Relaxed structures from a DFT study of B at the coincidence interface of Rh(111) with N-terminated TiN(111)

They can include metastable forms and reference structures, such as a clean host or a free molecule. Learned potentials proposed many of the starting structures, and made any amorphous part.

A slab (BN52Rh96Ti39), relaxed in r2SCAN with the first 42 atoms held:
188
Lattice="10.7495 0 0 -5.3747 9.3093 0 0 0 32.72" pbc="T T F"
Ti 4.55 0.288 12.48
Ti 7.422 0.958 12.477
Ti -0.469 1.658 12.48
Ti 2.421 2.4 12.529
Ti 5.373 3.112 12.477
Ti 8.263 3.81 12.477
Ti 0.378 4.551 12.488
Ti 3.299 5.223 12.488
Ti 6.228 5.936 12.48
Ti -1.627 6.724 12.529
Ti 1.257 7.416 12.488
Ti 4.141 8.067 12.529
Ti -3.73 8.833 12.622
N 0.759 2.892 13.415
N 3.698 3.566 13.418
N -1.256 5.034 13.418
N 1.645 5.73 13.367
N 4.545 6.382 13.415
N -0.37 7.916 13.415
N 2.493 8.59 13.418
N 2.907 0.768 13.537
N 5.789 1.435 13.547
N 8.667 2.158 13.547
N 6.601 4.289 13.547
N -3.284 7.118 13.537
N 5.31 9.304 13.537
Rh 4.339 1.011 15.246
Rh 9.76 1.114 15.246
Rh 6.96 5.757 15.246
Rh 1.761 1.071 15.317
Rh 6.95 1.084 15.296
Rh 8.39 3.339 15.296
Rh 0.394 3.373 15.324
Rh 3.078 3.438 15.32
Rh 5.717 3.459 15.296
Rh -1.057 5.635 15.32
Rh 1.645 5.73 15.347
Rh 4.311 5.826 15.324
Rh -2.448 7.959 15.317
Rh 0.228 7.992 15.324
Rh 2.913 8.118 15.32
Rh 5.621 8.16 15.317
B 0.404 4.534 6.142
N 0.755 3.115 6.433
N -1.001 4.94 6.435
N 1.456 5.547 6.43
N 0.004 0.02 6.486
N 2.843 0.751 6.486
N 5.776 1.43 6.482
N 8.673 2.122 6.54
N 3.731 3.587 6.543
N 6.658 4.313 6.473
N 4.516 6.444 6.477
N -3.305 7.144 6.487
N -0.447 7.893 6.544
N 2.46 8.539 6.476
Ti 1.204 1.255 7.217
Ti -2.844 5.485 7.215
Ti 2.843 6.861 7.199
Ti 9.077 0.417 7.287
Ti 4.143 1.89 7.296
Ti 6.998 2.617 7.285
Ti 5.009 4.792 7.278
Ti 5.777 7.638 7.273
Ti -2.126 8.394 7.298
Ti 0.825 9.089 7.289
Ti -0.957 3.224 7.498
Ti 2.22 4.009 7.501
Ti -0.059 6.37 7.498
N 6.201 5.968 8.748
N 4.522 0.258 8.79
N 7.423 0.936 8.774
N -0.412 1.672 8.77
N 2.453 2.39 8.769
N 5.386 3.103 8.774
N 8.27 3.828 8.756
N 3.292 5.261 8.759
N -1.667 6.68 8.768
N 1.229 7.385 8.761
N 4.127 8.112 8.752
N -3.732 8.838 8.767
N 0.405 4.533 8.904
Ti 5.793 1.433 9.939
Ti 6.627 4.282 9.929
Ti 4.554 6.421 9.915
Ti 2.473 8.587 9.928
Ti 2.871 0.743 9.962
Ti 8.647 2.131 9.979
Ti 0.8 2.875 9.983
Ti 3.749 3.558 9.975
Ti -1.26 5.018 9.983
Ti 1.632 5.723 9.964
Ti -3.307 7.184 9.952
Ti -0.438 7.92 9.979
Ti 5.358 9.304 9.95
N 2.067 4.053 11.139
N 4.967 4.778 11.143
N -0.013 6.224 11.141
N 2.898 6.924 11.119
N 9.084 0.472 11.159
N 1.23 1.179 11.181
N 4.135 1.913 11.168
N 7.015 2.624 11.168
N -0.851 3.332 11.163
N -2.911 5.493 11.157
N 5.784 7.646 11.165
N -2.095 8.362 11.185
N 0.817 9.083 11.151
Rh 0.305 0.335 17.485
Rh 3.02 0.28 17.485
Rh 5.675 0.287 17.487
Rh 8.349 0.324 17.488
Rh -1.029 2.632 17.487
Rh 1.682 2.632 17.504
Rh 4.361 2.63 17.488
Rh 7.02 2.627 17.511
Rh -2.397 4.929 17.487
Rh 0.308 4.948 17.508
Rh 2.992 4.963 17.508
Rh 5.666 4.963 17.487
Rh -1.056 7.248 17.504
Rh -3.761 7.266 17.485
Rh 1.637 7.281 17.508
Rh 4.311 7.312 17.504
Rh 0.303 1.846 19.677
Rh 2.991 1.847 19.688
Rh 5.676 1.851 19.68
Rh 8.365 1.852 19.679
Rh -1.044 4.178 19.683
Rh 1.646 4.175 19.694
Rh 4.335 4.178 19.683
Rh 7.02 4.179 19.679
Rh -2.39 6.507 19.688
Rh 0.298 6.508 19.694
Rh 2.993 6.509 19.694
Rh 5.68 6.51 19.678
Rh -3.729 8.833 19.681
Rh -1.047 8.835 19.678
Rh 1.646 8.836 19.684
Rh 4.336 8.837 19.689
Rh 1.647 1.077 21.891
Rh 4.337 1.074 21.888
Rh 7.024 1.078 21.892
Rh 9.71 1.08 21.889
Rh 0.302 3.407 21.887
Rh 2.992 3.402 21.891
Rh 5.678 3.401 21.892
Rh 8.363 3.405 21.891
Rh -1.042 5.731 21.89
Rh 1.647 5.731 21.891
Rh 4.333 5.728 21.887
Rh 7.019 5.73 21.888
Rh -2.384 8.058 21.891
Rh 0.307 8.058 21.887
Rh 2.991 8.06 21.891
Rh 5.677 8.058 21.891
Rh 0.303 0.302 24.069
Rh 2.99 0.299 24.069
Rh 5.678 0.299 24.068
Rh 8.367 0.302 24.07
Rh -1.041 2.63 24.068
Rh 1.644 2.628 24.068
Rh 4.332 2.625 24.069
Rh 7.02 2.628 24.07
Rh -2.388 4.958 24.069
Rh 0.3 4.957 24.073
Rh 2.989 4.954 24.072
Rh 5.675 4.955 24.068
Rh -3.731 7.283 24.069
Rh -1.042 7.284 24.068
Rh 1.647 7.283 24.073
Rh 4.334 7.282 24.068
Rh 0.305 1.852 26.222
Rh 2.994 1.852 26.222
Rh 5.681 1.853 26.223
Rh 8.366 1.853 26.223
Rh -1.039 4.179 26.223
Rh 1.649 4.179 26.222
Rh 4.337 4.179 26.223
Rh 7.024 4.179 26.223
Rh -2.383 6.506 26.222
Rh 0.305 6.507 26.222
Rh 2.994 6.507 26.222
Rh 5.68 6.507 26.222
Rh -3.726 8.834 26.222
Rh -1.038 8.835 26.221
Rh 1.649 8.835 26.224
Rh 4.336 8.836 26.222

A slab (BN52Rh96Ti39), relaxed in r2SCAN with the first 42 atoms held:
188
Lattice="10.7495 0 0 -5.3747 9.3093 0 0 0 32.72" pbc="T T F"
Ti 4.55 0.288 12.48
Ti 7.422 0.958 12.477
Ti -0.469 1.658 12.48
Ti 2.421 2.4 12.529
Ti 5.373 3.112 12.477
Ti 8.263 3.81 12.477
Ti 0.378 4.551 12.488
Ti 3.299 5.223 12.488
Ti 6.228 5.936 12.48
Ti -1.627 6.724 12.529
Ti 1.257 7.416 12.488
Ti 4.141 8.067 12.529
Ti -3.73 8.833 12.622
N 0.759 2.892 13.415
N 3.698 3.566 13.418
N -1.256 5.034 13.418
N 1.645 5.73 13.367
N 4.545 6.382 13.415
N -0.37 7.916 13.415
N 2.493 8.59 13.418
N 2.907 0.768 13.537
N 5.789 1.435 13.547
N 8.667 2.158 13.547
N 6.601 4.289 13.547
N -3.284 7.118 13.537
N 5.31 9.304 13.537
Rh 4.339 1.011 15.246
Rh 9.76 1.114 15.246
Rh 6.96 5.757 15.246
Rh 1.761 1.071 15.317
Rh 6.95 1.084 15.296
Rh 8.39 3.339 15.296
Rh 0.394 3.373 15.324
Rh 3.078 3.438 15.32
Rh 5.717 3.459 15.296
Rh -1.057 5.635 15.32
Rh 1.645 5.73 15.347
Rh 4.311 5.826 15.324
Rh -2.448 7.959 15.317
Rh 0.228 7.992 15.324
Rh 2.913 8.118 15.32
Rh 5.621 8.16 15.317
N 10.744 -0.001 6.518
N 2.882 0.715 6.518
N 5.776 1.432 6.506
N 8.675 2.148 6.507
N 0.817 2.861 6.508
N 3.711 3.579 6.507
N 6.606 4.301 6.506
N -1.251 5.016 6.507
N 1.645 5.73 6.5
N 4.543 6.447 6.508
N -3.317 7.166 6.518
N -0.426 7.881 6.508
N 2.475 8.595 6.507
Ti 9.091 0.479 7.276
Ti 1.231 1.195 7.286
Ti 4.124 1.907 7.276
Ti 7.019 2.627 7.264
Ti -0.836 3.346 7.268
Ti 2.056 4.058 7.265
Ti 4.949 4.774 7.268
Ti -2.906 5.494 7.276
Ti -0.009 6.209 7.265
Ti 2.886 6.923 7.265
Ti 5.779 7.639 7.286
Ti -2.076 8.356 7.285
Ti 0.82 9.07 7.268
N 4.533 0.24 8.817
N 7.434 0.955 8.805
N -0.42 1.667 8.817
N 2.467 2.384 8.816
N 5.364 3.104 8.804
N 8.26 3.822 8.804
N 0.405 4.534 8.805
N 3.3 5.255 8.805
N 6.195 5.974 8.817
N -1.664 6.691 8.817
N 1.229 7.401 8.805
N 4.131 8.115 8.816
N -3.73 8.833 8.833
Ti 5.792 1.431 9.93
Ti 8.669 2.162 9.93
Ti 0.806 2.869 9.93
Ti 3.71 3.557 9.933
Ti 6.597 4.288 9.93
Ti -1.271 5.028 9.933
Ti 1.644 5.729 9.909
Ti 4.541 6.435 9.93
Ti -0.414 7.887 9.93
Ti 2.494 8.605 9.934
Ti 10.748 0 9.969
Ti 2.88 0.711 9.969
Ti -3.319 7.17 9.968
N -0.843 3.338 11.145
N 2.056 4.056 11.124
N 4.96 4.772 11.145
N -0.011 6.211 11.125
N 2.889 6.924 11.124
N 0.817 9.08 11.145
N 9.083 0.484 11.16
N 1.233 1.186 11.185
N 4.132 1.912 11.16
N 7.019 2.627 11.16
N -2.906 5.486 11.16
N 5.786 7.645 11.185
N -2.085 8.358 11.186
Rh 0.306 0.338 17.486
Rh 3.021 0.283 17.484
Rh 5.677 0.29 17.485
Rh 8.352 0.326 17.488
Rh -1.027 2.634 17.488
Rh 1.683 2.634 17.505
Rh 4.362 2.635 17.49
Rh 7.023 2.629 17.512
Rh -2.397 4.93 17.486
Rh 0.311 4.949 17.507
Rh 2.997 4.964 17.509
Rh 5.665 4.964 17.49
Rh -1.054 7.25 17.502
Rh -3.76 7.267 17.484
Rh 1.64 7.282 17.506
Rh 4.313 7.314 17.504
Rh 0.305 1.849 19.681
Rh 2.992 1.845 19.686
Rh 5.684 1.849 19.678
Rh 8.372 1.854 19.681
Rh -1.04 4.182 19.681
Rh 1.644 4.179 19.693
Rh 4.339 4.181 19.689
Rh 7.03 4.182 19.678
Rh -2.385 6.511 19.685
Rh 0.3 6.513 19.691
Rh 2.993 6.518 19.693
Rh 5.687 6.519 19.677
Rh -3.725 8.836 19.678
Rh -1.042 8.837 19.675
Rh 1.65 8.84 19.681
Rh 4.34 8.843 19.691
Rh 1.654 1.083 21.893
Rh 4.343 1.077 21.885
Rh 7.029 1.084 21.894
Rh 9.715 1.084 21.899
Rh 0.308 3.411 21.89
Rh 3.006 3.411 21.869
Rh 5.678 3.41 21.871
Rh 8.368 3.408 21.894
Rh -1.036 5.734 21.889
Rh 1.653 5.736 21.888
Rh 4.339 5.725 21.866
Rh 7.025 5.735 21.886
Rh -2.379 8.063 21.889
Rh 0.314 8.063 21.886
Rh 2.998 8.065 21.893
Rh 5.682 8.061 21.893
Rh 1.657 2.636 24.05
Rh 0.305 0.312 24.082
Rh 2.992 0.307 24.068
Rh 5.691 0.307 24.067
Rh 8.381 0.31 24.085
Rh -1.034 2.628 24.083
Rh 4.34 2.633 24.062
Rh 7.024 2.636 24.053
Rh -2.38 4.957 24.067
Rh 0.307 4.956 24.072
Rh 2.998 4.957 24.066
Rh 5.681 4.96 24.061
Rh -3.728 7.293 24.069
Rh -1.033 7.289 24.057
Rh 1.66 7.292 24.071
Rh 4.341 7.283 24.05
Rh 3.008 1.859 26.217
Rh 5.685 1.863 26.217
Rh -1.03 4.223 26.229
Rh 1.663 4.191 26.217
Rh 4.346 4.186 26.215
Rh 7.028 4.189 26.218
Rh -2.375 6.512 26.214
Rh 0.314 6.514 26.215
Rh 3.001 6.508 26.216
Rh 5.69 6.508 26.217
Rh -3.684 8.822 26.227
Rh -1.029 8.842 26.214
Rh 1.626 8.824 26.229
Rh 0.383 1.899 26.322
Rh 8.309 1.9 26.328
Rh 4.346 8.763 26.322
B 9.722 1.081 27.414
